Relaxed surfaces of SiAs4Se8 (P-4)

Miller indices refer to the conventional cell with roughly a = 8.0 Å, c = 5.8 Å. A slab's termination, or an adsorbate's site, needn't be the most stable one. Unless it was free, the lattice is the bulk crystal's, which may come from another functional.

A (001) slab (8 As, 16 Se and 2 Si atoms), relaxed in RPBE:
26
Lattice="8.1224 0 0 0 8.1224 0 0 0 22.254" pbc="T T F"
Se 6.372 0.533 5.539
Se 1.751 7.59 5.539
Se 2.812 2.785 5.579
Se 5.311 5.338 5.579
As 7.114 2.487 6.833
As 1.009 5.635 6.833
Si 4.061 4.061 7.045
As 2.489 1.007 7.249
As 5.634 7.116 7.249
Se 0.531 1.747 8.54
Se 5.339 2.812 8.51
Se 2.783 5.311 8.51
Se 7.591 6.375 8.54
Se 6.375 0.531 13.714
Se 2.812 2.783 13.744
Se 5.311 5.339 13.744
Se 1.747 7.591 13.714
As 7.116 2.489 15.005
As 1.007 5.634 15.005
Si 4.061 4.061 15.209
As 2.487 1.009 15.42
As 5.635 7.114 15.42
Se 0.533 1.751 16.715
Se 5.338 2.812 16.675
Se 2.785 5.311 16.675
Se 7.59 6.372 16.715

A (001) slab with H added as an adsorbate (8 As, 1 H, 16 Se and 2 Si atoms), relaxed in RPBE with the first 13 atoms held:
27
Lattice="8.1224 0 0 0 8.1224 0 0 0 22.254" pbc="T T F"
Se 6.372 0.533 4.289
Se 2.812 2.785 4.329
Se 5.311 5.338 4.329
Se 1.751 7.59 4.289
As 7.114 2.487 5.583
As 1.009 5.635 5.583
Si 4.061 4.061 5.795
As 2.489 1.007 5.999
As 5.634 7.116 5.999
Se 0.531 1.747 7.29
Se 5.339 2.812 7.26
Se 2.783 5.311 7.26
Se 7.591 6.375 7.29
Se 7.622 5.596 11.775
As 5.574 5.766 13.106
Se 0.793 4.226 13.172
Se 5.4 3.436 13.823
Se 6.643 6.714 15.09
As 0.615 5.421 15.315
Se 3.401 6.103 15.714
Se 2.884 2.198 15.778
Si 4.326 4.036 15.783
As 7.779 3.277 16.61
Se 5.735 4.022 17.646
As 2.339 1.688 18.099
H 3.604 2.353 18.691
Se 0.891 3.573 18.682

A (001) slab with H added as an adsorbate (8 As, 1 H, 16 Se and 2 Si atoms), relaxed in RPBE with the first 13 atoms held:
27
Lattice="8.1224 0 0 0 8.1224 0 0 0 22.254" pbc="T T F"
Se 6.372 0.533 4.289
Se 2.812 2.785 4.329
Se 5.311 5.338 4.329
Se 1.751 7.59 4.289
As 7.114 2.487 5.583
As 1.009 5.635 5.583
Si 4.061 4.061 5.795
As 2.489 1.007 5.999
As 5.634 7.116 5.999
Se 0.531 1.747 7.29
Se 5.339 2.812 7.26
Se 2.783 5.311 7.26
Se 7.591 6.375 7.29
Se 2.677 2.78 11.991
Se 1.414 7.661 11.971
Se 4.988 5.532 12.07
Se 6.297 0.731 12.196
As 0.631 5.731 13.364
As 2.719 0.827 13.481
Si 3.769 4.155 13.488
As 6.895 2.63 13.628
As 5.141 7.36 13.702
Se 2.494 5.414 14.938
Se 4.913 2.9 15.053
Se 7.306 6.431 15.116
H 7.909 0.393 15.356
Se 0.232 1.862 15.408
